Relaxed crystal structures

Rh2S3 (Pbcn), relaxed in r2SCAN+rVV10:
{"group": "Pbcn", "cell": {"a": 8.485, "b": 5.988, "c": 6.143}, "sites": [["Rh", "8d", 0.1067, 0.2487, 0.0327], ["S", "4c", 0, 0.5481, 0.25], ["S", "8d", 0.1517, 0.1092, 0.3935]]}

Rh2O3 (R-3c), relaxed in r2SCAN+rVV10:
{"group": "R-3c", "cell": {"a": 5.129, "c": 13.812}, "sites": [["Rh", "12c", 0, 0, 0.3492], ["O", "18e", 0.3, 0, 0.25]]}

Pt3Rh4Se13 (P-3), relaxed in r2SCAN+rVV10:
{"group": "P-3", "cell": {"a": 13.351, "c": 5.205}, "sites": [["Rh", "1a", 0, 0, 0], ["Rh", "1b", 0, 0, 0.5], ["Rh", "6g", 0.2301, 0.9225, 0.0012], ["Pt", "6g", 0.5385, 0.1537, -0.0034], ["Se", "6g", 0.1311, 0.183, 0.249], ["Se", "6g", 0.7441, 0.6422, 0.2463], ["Se", "6g", 0.4348, 0.4075, 0.2478], ["Se", "6g", 0.2031, 0.4841, 0.2525], ["Se", "2d", "2/3", "1/3", 0.2466]]}

Pt3Rh6Se16 (P2/m), relaxed in r2SCAN+rVV10:
{"group": "P2/m", "cell": {"a": 12.779, "b": 7.408, "c": 5.284, "beta": 89.52}, "sites": [["Rh", "1a", 0, 0, 0], ["Rh", "1c", 0, 0, 0.5], ["Rh", "4o", 0.2507, 0.25, -0.0023], ["Pt", "1b", 0, 0.5, 0], ["Pt", "1d", 0.5, 0, 0], ["Pt", "1e", 0.5, 0.5, 0], ["Se", "2m", 0.1703, 0, 0.2471], ["Se", "2n", 0.1685, 0.5, 0.2418], ["Se", "4o", 0.4141, 0.2503, 0.2453], ["Se", "2m", 0.6671, 0, 0.2475], ["Se", "2n", 0.6674, 0.5, 0.2473], ["Se", "4o", 0.9141, 0.252, 0.2483]]}

Pt3Rh4Se13 (P3), relaxed in r2SCAN+rVV10:
{"group": "P3", "cell": {"a": 13.401, "c": 5.155}, "sites": [["Rh", "1a", 0, 0, 0], ["Rh", "1b", "1/3", "2/3", 0.3374], ["Rh", "3d", 0.231, 0.9206, 0.0003], ["Rh", "3d", 0.4669, 0.8521, 0.0243], ["Pt", "3d", 0.7732, 0.0799, 0.0073], ["Pt", "3d", 0.5398, 0.1539, 0.0099], ["Se", "3d", 0.1268, 0.1775, 0.2531], ["Se", "3d", 0.7397, 0.6422, 0.2569], ["Se", "3d", 0.4353, 0.4063, 0.263], ["Se", "3d", 0.1987, 0.4699, 0.3124], ["Se", "1c", "2/3", "1/3", 0.2651], ["Se", "3d", 0.8688, 0.8222, 0.7581], ["Se", "3d", 0.259, 0.3601, 0.7658], ["Se", "3d", 0.5605, 0.5882, 0.7643], ["Se", "3d", 0.7932, 0.5131, 0.7563], ["Se", "1b", "1/3", "2/3", 0.8069]]}

Pt3Rh4Se13 (P1), relaxed in r2SCAN+rVV10:
{"group": "P1", "cell": {"a": 13.427, "b": 13.358, "c": 5.144, "alpha": 90.29, "beta": 90.28, "gamma": 119.58}, "sites": [["Pt", "1a", 0.3333, 0.6667, 0.345], ["Rh", "1a", -0.007, -0.0208, 0.0189], ["Rh", "1a", 0.2231, 0.8988, 0.0424], ["Rh", "1a", 0.0678, 0.2847, 0.0244], ["Rh", "1a", 0.6828, 0.753, 0.0168], ["Rh", "1a", 0.4758, 0.8309, 0.0171], ["Rh", "1a", 0.1354, 0.5914, 0.0582], ["Rh", "1a", 0.3745, 0.5119, 0.0567], ["Pt", "1a", 0.767, 0.0599, 0.0177], ["Pt", "1a", 0.9074, 0.6705, 0.0387], ["Pt", "1a", 0.2988, 0.2055, 0.0359], ["Rh", "1a", 0.5306, 0.1302, 0.0339], ["Pt", "1a", 0.8351, 0.3626, 0.0319], ["Pt", "1a", 0.6033, 0.4375, 0.0412], ["Se", "1a", 0.1181, 0.156, 0.2755], ["Se", "1a", 0.8168, 0.9306, 0.2676], ["Se", "1a", 0.0406, 0.8536, 0.2796], ["Se", "1a", 0.7289, 0.6222, 0.2856], ["Se", "1a", 0.3537, 0.0778, 0.2853], ["Se", "1a", 0.8931, 0.2378, 0.2762], ["Se", "1a", 0.4256, 0.3848, 0.2948], ["Se", "1a", 0.5884, 0.0068, 0.2729], ["Se", "1a", 0.9583, 0.5403, 0.2916], ["Se", "1a", 0.1864, 0.4524, 0.3108], ["Se", "1a", 0.5228, 0.6942, 0.3306], ["Se", "1a", 0.2334, 0.7704, 0.3591], ["Se", "1a", 0.6556, 0.3075, 0.287], ["Se", "1a", 0.8596, 0.7993, 0.7794], ["Se", "1a", 0.1719, 0.0246, 0.7826], ["Se", "1a", 0.9456, 0.1079, 0.7694], ["Se", "1a", 0.2489, 0.338, 0.7929], ["Se", "1a", 0.6414, 0.8821, 0.7583], ["Se", "1a", 0.0883, 0.719, 0.8038], ["Se", "1a", 0.5498, 0.5657, 0.7959], ["Se", "1a", 0.4035, 0.9462, 0.8049], ["Se", "1a", 0.0177, 0.4161, 0.7876], ["Se", "1a", 0.7805, 0.4901, 0.7852], ["Se", "1a", 0.4775, 0.2558, 0.7872], ["Se", "1a", 0.7074, 0.184, 0.7753], ["Se", "1a", 0.3251, 0.6466, 0.8282]]}

Pt3Rh4Se11S2 (P3), relaxed in r2SCAN+rVV10:
{"group": "P3", "cell": {"a": 13.303, "c": 5.143}, "sites": [["Rh", "1a", 0, 0, 0], ["Rh", "1b", "1/3", "2/3", 0.3686], ["Rh", "3d", 0.2298, 0.9231, 0.0022], ["Rh", "3d", 0.4574, 0.8407, 0.0026], ["Pt", "3d", 0.769, 0.0756, -0.0002], ["Pt", "3d", 0.5374, 0.1521, -0.0017], ["Se", "3d", 0.1269, 0.1788, 0.2549], ["Se", "3d", 0.7435, 0.643, 0.2528], ["Se", "3d", 0.4348, 0.413, 0.2505], ["S", "3d", 0.2039, 0.4838, 0.2368], ["Se", "1c", "2/3", "1/3", 0.2513], ["Se", "3d", 0.8706, 0.8224, 0.7522], ["Se", "3d", 0.2564, 0.3614, 0.7484], ["Se", "3d", 0.5628, 0.5916, 0.7472], ["Se", "3d", 0.7952, 0.5136, 0.745], ["S", "1b", "1/3", "2/3", 0.7906]]}

Pt3Rh6Se16 (P2/m), relaxed in r2SCAN+rVV10:
{"group": "P2/m", "cell": {"a": 12.702, "b": 7.325, "c": 7.058, "beta": 127.34}, "sites": [["Rh", "1a", 0, 0, 0], ["Rh", "1c", 0, 0, 0.5], ["Rh", "4o", 0.2541, 0.2531, 0.0166], ["Pt", "1b", 0, 0.5, 0], ["Pt", "1d", 0.5, 0, 0], ["Pt", "1e", 0.5, 0.5, 0], ["Se", "2m", 0.2486, 0, 0.2475], ["Se", "2n", 0.2478, 0.5, 0.2489], ["Se", "4o", 0.4986, 0.2499, 0.2404], ["Se", "2m", 0.7512, 0, 0.2207], ["Se", "2n", 0.7462, 0.5, 0.228], ["Se", "4o", 0.9889, 0.2404, 0.2314]]}

Pt3Rh6Se16 (P-1), relaxed in r2SCAN+rVV10:
{"group": "P-1", "cell": {"a": 12.768, "b": 7.392, "c": 9.051, "alpha": 114.11, "beta": 135.03, "gamma": 89.88}, "sites": [["Rh", "1b", 0, 0, 0.5], ["Rh", "2i", 0.2688, 0.2712, 0.0406], ["Rh", "1a", 0, 0, 0], ["Rh", "1d", 0.5, 0, 0], ["Rh", "1c", 0, 0.5, 0], ["Pt", "1e", 0.5, 0.5, 0], ["Pt", "2i", 0.2502, 0.7584, 0.0143], ["Se", "2i", 0.2948, 0.1334, 0.2644], ["Se", "2i", 0.2949, 0.6332, 0.2649], ["Se", "2i", 0.5496, 0.3772, 0.26], ["Se", "2i", 0.7855, 0.1151, 0.2349], ["Se", "2i", 0.7883, 0.6187, 0.2378], ["Se", "2i", 0.0364, 0.8697, 0.2395], ["Se", "2i", 0.5418, 0.8777, 0.25], ["Se", "2i", 0.0437, 0.3734, 0.2469]]}

Pt3Rh6Se16 (P3m1), relaxed in r2SCAN+rVV10:
{"group": "P3m1", "cell": {"a": 3.689, "c": 41.038}, "sites": [["Rh", "1a", 0, 0, 0], ["Rh", "1a", 0, 0, 0.0716], ["Rh", "1a", 0, 0, 0.1432], ["Pt", "1a", 0, 0, 0.2673], ["Rh", "1a", 0, 0, 0.3896], ["Pt", "1a", 0, 0, 0.5119], ["Rh", "1a", 0, 0, 0.6342], ["Pt", "1a", 0, 0, 0.7564], ["Rh", "1a", 0, 0, 0.8785], ["Se", "1b", "1/3", "2/3", 0.0374], ["Se", "1b", "1/3", "2/3", 0.1726], ["Se", "1b", "1/3", "2/3", 0.2994], ["Se", "1b", "1/3", "2/3", 0.4206], ["Se", "1b", "1/3", "2/3", 0.5441], ["Se", "1b", "1/3", "2/3", 0.6651], ["Se", "1b", "1/3", "2/3", 0.7886], ["Se", "1b", "1/3", "2/3", 0.9098], ["Se", "1c", "2/3", "1/3", 0.9702], ["Se", "1c", "2/3", "1/3", 0.1057], ["Se", "1c", "2/3", "1/3", 0.2352], ["Se", "1c", "2/3", "1/3", 0.3587], ["Se", "1c", "2/3", "1/3", 0.4797], ["Se", "1c", "2/3", "1/3", 0.6032], ["Se", "1c", "2/3", "1/3", 0.7243], ["Se", "1c", "2/3", "1/3", 0.8477]]}
